Relaxed surfaces of GaB3As4 (I-42m)

Miller indices refer to the conventional cell with roughly a = 5.0 Å, c = 10.0 Å. A slab's termination, or an adsorbate's site, needn't be the most stable one. Unless it was free, the lattice is the bulk crystal's, which may come from another functional.

A (102) slab (24 As, 18 B and 6 Ga atoms), relaxed in r2SCAN+rVV10:
48
Lattice="5.0059 0 0 0 14.1142 0 0 0 23.0426" pbc="T T F"
As 1.584 7.065 6.713
As 0.962 3.8 6.962
As 1.138 13.798 7.001
As 1.237 10.482 7.123
Ga 2.214 1.786 7.315
B 2.25 5.306 7.534
B 2.284 8.789 7.543
B 2.281 12.198 7.626
Ga 0.145 7.019 8.69
As 3.958 12.31 8.713
B 0.06 14.079 8.836
B 0.073 3.458 8.909
As 3.741 5.109 8.93
As 3.721 8.907 8.913
B 0.02 10.525 8.891
As 3.928 1.702 8.967
As 1.444 3.503 10.522
As 1.167 0.099 10.608
B 2.556 1.703 10.629
As 1.2 10.367 10.642
Ga 2.536 12.299 10.631
B 2.574 5.262 10.67
As 1.414 6.978 10.718
B 2.564 8.738 10.702
B 0.061 7.018 12.341
As 3.917 8.778 12.324
As 3.67 1.543 12.435
Ga 0.033 3.456 12.412
As 3.702 5.389 12.4
B 0.071 10.494 12.373
B 0.053 14.053 12.413
As 3.947 12.252 12.52
As 1.218 6.848 14.13
As 1.238 10.647 14.113
B 2.576 12.298 14.134
As 1.425 14.054 14.076
B 2.562 1.677 14.206
B 2.523 5.231 14.151
As 1.455 3.446 14.33
Ga 2.648 8.737 14.353
B 4.784 3.558 15.417
B 4.787 6.967 15.5
B 4.753 10.45 15.509
Ga 4.717 13.97 15.727
As 3.739 5.273 15.919
As 3.641 1.958 16.041
As 3.465 11.956 16.081
As 4.087 8.691 16.33

A (110) slab (12 As, 9 B and 3 Ga atoms), relaxed in r2SCAN+rVV10 with the first 8 atoms held:
24
Lattice="6.1052 0 0 -2.0007 5.7681 0 0 0 22.9572" pbc="T T F"
As 3.131 2.116 10.51
B 3.053 0 10.678
B -1 2.884 10.678
As -0.922 5 10.846
B 0 0 12.447
As -0.15 2.073 12.447
Ga 2.052 2.884 12.447
As 2.097 5.23 12.447
As -0.863 4.959 6.688
As 3.028 2.19 7.132
B 2.771 0.12 7.564
B 4.899 3.111 7.564
Ga -1.926 5.715 8.773
As 0.052 2.32 8.94
B 2.03 2.9 8.901
As 1.929 4.959 8.94
As -0.886 4.975 14.052
B 3.07 0.007 14.201
B 5.104 2.865 14.201
As 3.147 2.105 14.441
B 1.801 3.063 15.56
Ga 5.887 0.155 15.733
As -0.049 2.472 16.088
As 1.753 5.004 16.088

A (211) slab (20 As, 15 B and 5 Ga atoms), relaxed in r2SCAN+rVV10 with the first 15 atoms held:
40
Lattice="6.1052 0 0 -0.0516 9.3482 0 0 0 24.5179" pbc="T T F"
B 1 1.999 10.246
As 5.132 2.773 10.381
B 6.054 8.008 10.792
As 4.046 8.505 10.996
B 5.053 4.668 11.338
As 3.079 5.315 11.784
Ga 4.053 1.329 11.884
As 1.851 2.08 12.191
B 3.001 7.338 12.43
As 1.027 8.112 12.565
B 2.001 3.998 12.976
As -0.007 4.496 13.18
B 1 0.659 13.522
As 5.132 1.306 13.968
Ga 6.054 6.668 14.068
As 4.981 4.053 7.313
Ga 6.046 0.906 7.604
B 0.504 2.93 7.607
As 3.705 0.709 7.673
As 3.135 6.917 7.945
B 4.734 5.809 8.434
B 4.022 2.602 8.576
As 2.058 3.192 8.874
B 3.079 8.663 9.153
As 1.052 9.295 9.526
Ga 2.112 5.435 9.568
As 5.955 6.086 10.044
As 3.852 7.45 14.273
B 5.095 3.303 14.619
As 3.146 4.115 14.796
B 3.998 9.288 15.171
As 2.03 0.499 15.392
B 3.149 6.071 15.626
Ga 1.695 2.764 16.123
As 1.245 6.574 16.197
B 0.723 8.481 16.258
As 5.625 3.438 16.725
B 5.842 5.448 16.807
As 4.999 8.853 16.986
As 4.259 6.474 17.406

A (103) slab (32 As, 24 B and 8 Ga atoms), relaxed in r2SCAN+rVV10:
64
Lattice="5.0059 0 0 0 18.014 0 0 0 24.9984" pbc="T T F"
As 3.598 4.295 7.34
As 1.695 13.23 7.62
B 4.354 2.471 7.738
As 3.486 7.586 7.799
As 1.44 16.773 7.864
Ga 2.932 0.832 8.076
B 4.661 5.905 8.122
B 2.481 15.033 8.233
Ga 4.611 9.578 8.424
As 1.095 2.365 8.743
As 3.537 11.761 8.723
B 2.352 4.027 9.042
B 0.168 13.081 9.113
As 1.324 5.843 9.226
As 4.214 14.945 9.206
B 2.431 7.581 9.681
B 0.256 16.682 9.692
As 1.321 9.306 10.128
As 3.947 0.236 10.183
B 0.049 1.953 10.521
B 2.525 11.049 10.471
As 3.613 3.563 10.736
As 1.216 12.633 10.847
Ga 2.639 14.54 11.028
Ga 4.912 5.48 11.106
As 3.561 7.386 11.457
As 1.27 16.396 11.465
B 4.956 8.958 11.787
B 2.635 17.943 11.809
As 1.455 1.69 12.07
As 3.872 10.743 12.062
B 2.536 3.397 12.481
B 0.033 12.425 12.518
As 1.369 5.079 12.937
As 3.958 14.132 12.928
B 2.453 6.865 13.211
B 0.132 15.894 13.189
As 1.058 8.437 13.542
As 3.773 17.44 13.533
Ga 2.409 10.343 13.892
Ga 0.136 1.282 13.97
As 3.719 3.189 14.152
As 1.11 12.26 14.262
B 0.022 4.773 14.527
B 2.552 13.87 14.477
As 1.444 15.586 14.815
As 3.824 6.516 14.87
B 4.934 8.242 15.317
B 2.758 17.154 15.306
As 1.711 0.877 15.793
As 3.827 9.979 15.773
B 2.671 2.742 15.886
B 4.854 11.795 15.957
As 1.034 4.061 16.275
As 3.598 13.458 16.256
Ga 2.108 6.245 16.575
B 4.983 0.79 16.766
B 2.158 9.918 16.876
Ga 0.429 14.99 16.923
As 3.943 17.064 17.134
As 0.983 8.236 17.2
B 1.851 13.351 17.26
As 4.198 2.592 17.378
As 1.095 11.528 17.658
